Relaxed structures from a DFT study of the reaction CBr4(g) → CBr3* + Br* (dissociative adsorption; CBr3 goes to the As atom and Br to the Ga atom) at two bonded surface atoms (bare Ga and bare As) on clean GaAs(110)

They can include metastable forms and reference structures, such as a clean host or a free molecule. Learned potentials proposed many of the starting structures, and made any amorphous part.

A slab (As30Br4CGa30H12), relaxed in r2SCAN+rVV10 with the first 24 atoms held:
77
Lattice="11.9806 0 0 0 11.2954 0 0 0 25" pbc="T T F"
H 0 0.529 6.033
H 3.994 0.529 6.033
H 7.987 0.529 6.033
H 1.997 3.73 6
H 5.99 3.73 6
H 9.984 3.73 6
H 0 6.176 6.033
H 3.994 6.176 6.033
H 7.987 6.176 6.033
H 1.997 9.378 6
H 5.99 9.378 6
H 9.984 9.378 6
As 0 1.412 7.282
As 3.994 1.412 7.282
As 7.987 1.412 7.282
Ga 1.997 2.824 7.282
Ga 5.99 2.824 7.282
Ga 9.984 2.824 7.282
As 0 7.06 7.282
As 3.994 7.06 7.282
As 7.987 7.06 7.282
Ga 1.997 8.472 7.282
Ga 5.99 8.472 7.282
Ga 9.984 8.472 7.282
Ga 4.002 5.574 9.246
Ga 7.982 5.573 9.245
Ga 11.977 5.57 9.241
Ga 3.995 11.218 9.236
Ga 7.988 11.223 9.244
Ga 11.977 11.22 9.243
As 2 4.166 9.291
As 5.991 4.154 9.301
As 9.981 4.164 9.289
As 1.997 9.809 9.283
As 5.991 9.807 9.293
As 9.981 9.805 9.294
Ga 1.995 8.361 11.225
As 4.001 1.34 11.251
As 7.995 1.326 11.264
As 11.972 1.335 11.262
Ga 1.987 2.745 11.26
Ga 6.011 2.749 11.289
Ga 9.979 2.767 11.273
As 3.996 6.94 11.285
As 7.984 6.952 11.277
As 11.976 6.957 11.264
Ga 5.992 8.369 11.25
Ga 9.981 8.382 11.264
As 1.973 9.805 13.182
As 6.026 9.797 13.236
As 9.979 9.836 13.24
Ga 4.001 11.13 13.192
As 5.99 4.111 13.307
As 1.998 4.188 13.26
As 9.975 4.223 13.265
Ga 11.975 11.248 13.309
Ga 7.989 11.276 13.333
Ga 0.005 5.641 13.367
Ga 4.038 5.587 13.384
Ga 7.946 5.612 13.371
Ga 1.787 2.4 14.843
Ga 9.933 2.384 14.806
Ga 9.997 8.023 14.826
Ga 5.989 8.021 14.878
Ga 2.055 8.088 14.87
As 3.979 1.329 15.177
Ga 6.198 2.665 15.286
As 8.038 1.104 15.502
As 11.876 1.137 15.505
As 3.999 6.805 15.504
As 8.008 6.841 15.519
As 0.034 6.874 15.509
C 3.818 0.181 16.836
Br 2.283 10.178 16.888
Br 5.468 10.446 17.105
Br 6.059 3.987 17.204
Br 3.548 1.35 18.354

A slab (As30Br4CGa30H12), relaxed in r2SCAN+rVV10 with the first 24 atoms held:
77
Lattice="11.9806 0 0 0 11.2954 0 0 0 27.5" pbc="T T F"
H 0 0.529 6.033
H 3.994 0.529 6.033
H 7.987 0.529 6.033
H 1.997 3.73 6
H 5.99 3.73 6
H 9.984 3.73 6
H 0 6.176 6.033
H 3.994 6.176 6.033
H 7.987 6.176 6.033
H 1.997 9.378 6
H 5.99 9.378 6
H 9.984 9.378 6
As 0 1.412 7.282
As 3.994 1.412 7.282
As 7.987 1.412 7.282
Ga 1.997 2.824 7.282
Ga 5.99 2.824 7.282
Ga 9.984 2.824 7.282
As 0 7.06 7.282
As 3.994 7.06 7.282
As 7.987 7.06 7.282
Ga 1.997 8.472 7.282
Ga 5.99 8.472 7.282
Ga 9.984 8.472 7.282
Ga -0.001 5.576 9.247
Ga 3.994 5.572 9.235
Ga 7.989 5.576 9.247
Ga 0 11.219 9.24
Ga 3.994 11.221 9.243
Ga 7.987 11.219 9.239
As 1.995 4.161 9.289
As 5.992 4.161 9.289
As 9.984 4.158 9.297
As 1.996 9.809 9.295
As 5.991 9.809 9.295
As 9.984 9.81 9.29
Ga 1.99 2.73 11.249
Ga 5.998 2.73 11.249
As 3.994 6.97 11.248
As 3.994 1.315 11.27
As 7.989 1.305 11.269
As 11.979 1.305 11.27
Ga 9.984 2.734 11.268
As 7.991 6.973 11.271
As 11.977 6.973 11.271
Ga 1.998 8.39 11.268
Ga 5.989 8.39 11.268
Ga 9.984 8.395 11.261
As 1.981 4.191 13.217
As 6.007 4.191 13.218
As 9.984 4.171 13.265
Ga 3.994 5.583 13.286
Ga 7.996 5.612 13.34
Ga 11.972 5.612 13.34
As 2.01 9.804 13.275
As 5.977 9.803 13.275
As 9.984 9.817 13.268
Ga 0.012 11.224 13.333
Ga 3.994 11.247 13.343
Ga 7.975 11.224 13.332
Ga 9.985 2.33 14.827
Ga 1.985 2.382 14.79
Ga 6.002 2.381 14.79
Ga 9.984 7.989 14.846
Ga 2.026 8 14.901
Ga 5.961 8.003 14.905
As 3.994 6.705 15.446
As 0.017 1.156 15.483
As 3.993 1.236 15.46
As 7.971 1.156 15.481
As 0.001 6.8 15.507
As 7.986 6.801 15.507
Br 2.365 9.829 17.276
Br 5.646 9.835 17.256
C 4.011 9.541 18.332
Br 4.018 7.761 19.06
Br 4.018 10.864 19.741

A slab (As30Br4CGa30H12), relaxed in r2SCAN+rVV10 with the first 24 atoms held:
77
Lattice="11.9806 0 0 0 11.2954 0 0 0 27.5" pbc="T T F"
H 0 0.529 6.033
H 3.994 0.529 6.033
H 7.987 0.529 6.033
H 1.997 3.73 6
H 5.99 3.73 6
H 9.984 3.73 6
H 0 6.176 6.033
H 3.994 6.176 6.033
H 7.987 6.176 6.033
H 1.997 9.378 6
H 5.99 9.378 6
H 9.984 9.378 6
As 0 1.412 7.282
As 3.994 1.412 7.282
As 7.987 1.412 7.282
Ga 1.997 2.824 7.282
Ga 5.99 2.824 7.282
Ga 9.984 2.824 7.282
As 0 7.06 7.282
As 3.994 7.06 7.282
As 7.987 7.06 7.282
Ga 1.997 8.472 7.282
Ga 5.99 8.472 7.282
Ga 9.984 8.472 7.282
Ga 0 5.571 9.24
Ga 3.994 5.57 9.237
Ga 7.986 5.572 9.242
Ga 3.994 11.221 9.238
Ga 7.988 11.224 9.245
Ga 11.979 11.223 9.245
As 1.996 4.16 9.294
As 5.991 4.159 9.297
As 9.983 4.162 9.291
As 1.996 9.81 9.289
As 5.992 9.81 9.29
As 9.983 9.807 9.295
Ga 1.991 8.378 11.25
As 3.994 1.319 11.255
As 7.989 1.323 11.268
As 11.978 1.323 11.268
Ga 1.997 2.742 11.268
Ga 5.989 2.742 11.275
Ga 9.984 2.746 11.263
As 3.994 6.964 11.257
As 7.989 6.955 11.272
As 11.979 6.954 11.268
Ga 5.997 8.38 11.252
Ga 9.985 8.381 11.262
As 1.989 9.831 13.226
As 5.999 9.833 13.229
As 2 4.165 13.276
As 5.984 4.161 13.285
As 9.983 4.17 13.266
Ga 0.003 5.587 13.339
Ga 3.994 5.588 13.311
Ga 7.98 5.586 13.342
As 9.987 9.82 13.254
Ga 3.993 11.241 13.307
Ga 7.997 11.25 13.33
Ga 11.977 11.253 13.335
Ga 9.987 2.339 14.839
Ga 1.948 8.021 14.803
Ga 6.032 8.021 14.806
Ga 9.982 7.992 14.824
Ga 2.011 2.332 14.852
Ga 5.971 2.34 14.884
As 3.989 6.883 15.41
As 0.003 1.147 15.502
As 3.986 1.094 15.468
As 7.992 1.146 15.489
As 7.99 6.799 15.498
As 11.974 6.798 15.498
Br 4.226 4.682 17.46
Br 6.037 2.235 18.484
Br 2.875 2.16 18.95
C 4.451 3.296 18.893
Br 4.683 4.177 20.601

A slab (As30Br4CGa30H12), relaxed in r2SCAN+rVV10 with the first 24 atoms held:
77
Lattice="11.9806 0 0 0 11.2954 0 0 0 27.5" pbc="T T F"
H 0 0.529 6.033
H 3.994 0.529 6.033
H 7.987 0.529 6.033
H 1.997 3.73 6
H 5.99 3.73 6
H 9.984 3.73 6
H 0 6.176 6.033
H 3.994 6.176 6.033
H 7.987 6.176 6.033
H 1.997 9.378 6
H 5.99 9.378 6
H 9.984 9.378 6
As 0 1.412 7.282
As 3.994 1.412 7.282
As 7.987 1.412 7.282
Ga 1.997 2.824 7.282
Ga 5.99 2.824 7.282
Ga 9.984 2.824 7.282
As 0 7.06 7.282
As 3.994 7.06 7.282
As 7.987 7.06 7.282
Ga 1.997 8.472 7.282
Ga 5.99 8.472 7.282
Ga 9.984 8.472 7.282
Ga 0 5.574 9.238
Ga 3.995 5.576 9.244
Ga 7.985 5.576 9.245
Ga 0.001 11.218 9.237
Ga 3.993 11.22 9.242
Ga 7.987 11.219 9.24
As 1.998 4.162 9.29
As 5.99 4.159 9.295
As 9.983 4.163 9.289
As 1.998 9.806 9.297
As 5.99 9.81 9.29
As 9.983 9.808 9.295
Ga 9.977 2.73 11.249
As 0.001 1.317 11.256
As 3.995 1.307 11.272
As 7.985 1.306 11.269
Ga 2.004 2.732 11.251
Ga 5.991 2.734 11.263
As 0 6.968 11.255
As 3.996 6.971 11.267
As 7.984 6.971 11.269
Ga 1.996 8.39 11.275
Ga 5.989 8.394 11.262
Ga 9.983 8.39 11.269
As 2.006 4.186 13.228
As 9.976 4.185 13.225
As 5.993 4.173 13.255
Ga 0 5.594 13.307
Ga 4.004 5.604 13.33
Ga 7.983 5.606 13.335
As 1.991 9.808 13.287
As 5.989 9.818 13.266
As 9.988 9.812 13.277
Ga 0.001 11.235 13.309
Ga 3.986 11.234 13.343
Ga 7.99 11.235 13.339
Ga 5.986 2.344 14.825
Ga 2.04 2.376 14.804
Ga 9.932 2.376 14.801
Ga 5.994 7.986 14.838
Ga 1.978 7.986 14.886
Ga 10 7.981 14.856
As 11.975 1.239 15.404
As 3.993 1.151 15.502
As 7.98 1.151 15.498
As 11.974 6.739 15.468
As 4 6.791 15.49
As 7.99 6.796 15.502
Br 0.217 10.34 17.44
Br 2.009 7.883 18.488
Br 10.824 7.821 18.919
C 0.423 8.952 18.876
Br 0.641 9.837 20.584

A slab (As30Br4CGa30H12), relaxed in r2SCAN+rVV10 with the first 24 atoms held:
77
Lattice="11.9806 0 0 0 11.2954 0 0 0 27.5" pbc="T T F"
H 0 0.529 6.033
H 3.994 0.529 6.033
H 7.987 0.529 6.033
H 1.997 3.73 6
H 5.99 3.73 6
H 9.984 3.73 6
H 0 6.176 6.033
H 3.994 6.176 6.033
H 7.987 6.176 6.033
H 1.997 9.378 6
H 5.99 9.378 6
H 9.984 9.378 6
As 0 1.412 7.282
As 3.994 1.412 7.282
As 7.987 1.412 7.282
Ga 1.997 2.824 7.282
Ga 5.99 2.824 7.282
Ga 9.984 2.824 7.282
As 0 7.06 7.282
As 3.994 7.06 7.282
As 7.987 7.06 7.282
Ga 1.997 8.472 7.282
Ga 5.99 8.472 7.282
Ga 9.984 8.472 7.282
Ga 4.003 5.574 9.246
Ga 7.982 5.573 9.245
Ga 11.977 5.57 9.241
Ga 3.995 11.218 9.236
Ga 7.988 11.223 9.244
Ga 11.977 11.22 9.243
As 2 4.166 9.291
As 5.991 4.154 9.301
As 9.981 4.164 9.289
As 1.997 9.809 9.283
As 5.991 9.807 9.293
As 9.981 9.805 9.294
Ga 1.995 8.361 11.225
As 4.001 1.34 11.251
As 7.995 1.326 11.264
As 11.972 1.335 11.262
Ga 1.987 2.745 11.26
Ga 6.011 2.749 11.289
Ga 9.979 2.767 11.273
As 3.996 6.94 11.285
As 7.984 6.952 11.277
As 11.976 6.957 11.264
Ga 5.992 8.369 11.25
Ga 9.981 8.382 11.264
As 1.973 9.805 13.182
As 6.026 9.797 13.236
As 9.979 9.836 13.24
Ga 4.001 11.13 13.192
As 5.99 4.111 13.307
As 1.998 4.188 13.26
As 9.975 4.223 13.265
Ga 11.975 11.248 13.309
Ga 7.989 11.276 13.333
Ga 0.005 5.641 13.367
Ga 4.038 5.587 13.384
Ga 7.946 5.612 13.371
Ga 1.787 2.4 14.843
Ga 9.933 2.384 14.806
Ga 9.997 8.023 14.826
Ga 5.989 8.021 14.878
Ga 2.055 8.088 14.87
As 3.979 1.329 15.177
Ga 6.198 2.665 15.286
As 8.038 1.104 15.502
As 11.876 1.137 15.505
As 3.999 6.805 15.504
As 8.008 6.841 15.519
As 0.034 6.874 15.509
C 3.818 0.181 16.836
Br 2.284 10.178 16.888
Br 5.468 10.446 17.105
Br 6.059 3.987 17.204
Br 3.548 1.35 18.354
